Relaxed point defects in UAl3 (Pm-3m)

Each is one defect in a periodic cell, named by the atoms that it adds and removes. Nearby atoms may have rearranged, and its site needn't be the most stable one. Unless it was free, the lattice is the bulk crystal's, which may come from another functional.

One U vacancy (Al36U11, net moment 2.4 μB), relaxed in r2SCAN:
47
Lattice="-4.2877 8.5753 -4.2877 8.5753 4.2877 -4.2877 -4.2877 -8.5753 -4.2877" pbc="T T T"
Al -0.002 2.226 -10.8
Al 2.225 -2.226 -8.573
U -4.271 0.007 -8.581
U 0.006 0 -8.582
Al -2.14 2.152 -8.586
Al 2.136 2.154 -8.585
U -0.005 4.294 -8.559
Al 2.136 6.427 -8.587
Al 2.225 10.795 -8.574
Al 2.224 -4.288 -6.512
Al 4.286 -2.219 -6.513
Al -6.513 0.006 -6.513
Al -2.147 -4.298 -6.424
Al 0.01 -2.152 -6.435
Al -4.297 -2.134 -6.44
Al -2.144 0 -6.431
Al 2.152 -0.011 -6.435
Al -4.3 2.14 -6.439
Al 0 2.144 -6.432
Al 4.3 2.148 -6.424
Al -2.152 4.298 -6.428
Al 2.144 4.288 -6.432
Al -0.01 6.439 -6.428
Al 4.297 6.422 -6.424
Al -4.286 6.507 -6.35
Al 2.147 8.586 -6.439
Al -2.225 -6.507 -4.289
U -4.29 -4.262 -4.29
U 0 -4.288 -4.288
Al -2.136 -2.14 -4.276
Al 2.144 -2.144 -4.288
U -4.288 0 -4.288
U 0.005 -0.007 -4.304
U 4.287 0 -4.287
Al -2.136 2.134 -4.278
Al 2.14 2.136 -4.277
U -4.286 4.262 -4.286
U -0.006 4.288 -4.281
U 4.271 4.281 -4.282
Al 2.144 6.432 -4.288
Al -2.225 6.514 -4.29
Al -2.144 -4.288 -2.144
Al -2.062 -0.006 -2.062
Al 2.063 0 -2.063
Al 0.002 2.061 -2.063
Al 4.288 2.144 -2.144
Al -2.144 4.288 -2.144

One Al vacancy (Al35U12, net moment 0.1 μB), relaxed in r2SCAN:
47
Lattice="-4.2877 8.5753 -4.2877 8.5753 4.2877 -4.2877 -4.2877 -8.5753 -4.2877" pbc="T T T"
Al 2.153 0.003 -10.706
Al 0.007 2.164 -10.722
Al 2.086 -2.148 -8.594
U -4.269 -0.006 -8.584
U -0.015 0.011 -8.584
Al -6.378 2.139 -8.605
Al 2.144 2.144 -8.575
Al -2.138 2.159 -8.575
U 0.004 4.329 -8.619
Al 2.201 6.436 -8.556
U 4.289 -4.252 -8.54
U 4.284 -0.041 -8.531
Al 0.003 6.429 -6.45
Al -2.152 -4.295 -6.419
Al 2.09 -4.317 -6.436
Al -4.287 -2.156 -6.417
Al -0.025 -2.142 -6.436
Al -6.372 -0.031 -6.436
Al -2.144 0 -6.432
Al 2.084 0.031 -6.427
Al -4.263 2.142 -6.427
Al 4.28 2.124 -6.429
Al 0 2.156 -6.446
Al -6.377 4.317 -6.427
Al -2.136 4.295 -6.444
Al 2.135 4.285 -6.445
Al 6.434 4.285 -6.413
Al 4.288 6.432 -6.432
Al 2.142 8.578 -6.45
U 0 -4.288 -4.288
Al -2.15 -2.159 -4.288
Al 2.09 -2.139 -4.258
U -4.272 -0.011 -4.279
U -0.019 0.006 -4.279
U 4.287 -0.036 -4.323
Al -2.143 2.147 -4.289
Al 2.142 2.129 -4.288
Al 6.432 2.144 -4.288
U -4.267 4.3 -4.282
U 0 4.288 -4.288
U 4.267 4.275 -4.293
Al -2.142 6.447 -4.288
Al 2.143 6.428 -4.286
Al 4.287 2.133 -2.155
Al 0.001 -2.133 -2.133
Al 2.144 0 -2.144
Al -0.003 2.146 -2.125
